Relaxed crystal structures

ThPtGe (P-62m), relaxed in r2SCAN:
{"group": "P-62m", "cell": {"a": 7.289, "c": 4.231}, "sites": [["Th", "3g", 0.5994, 0, 0.5], ["Ge", "3f", 0.2621, 0, 0], ["Pt", "2c", "1/3", "2/3", 0], ["Pt", "1b", 0, 0, 0.5]]}

ThPtGe (P-62m), relaxed in r2SCAN:
{"group": "P-62m", "cell": {"a": 7.424, "c": 4.093}, "sites": [["Th", "3g", 0.6021, 0, 0.5], ["Pt", "3f", 0.292, 0, 0], ["Ge", "2c", "1/3", "2/3", 0], ["Ge", "1b", 0, 0, 0.5]]}
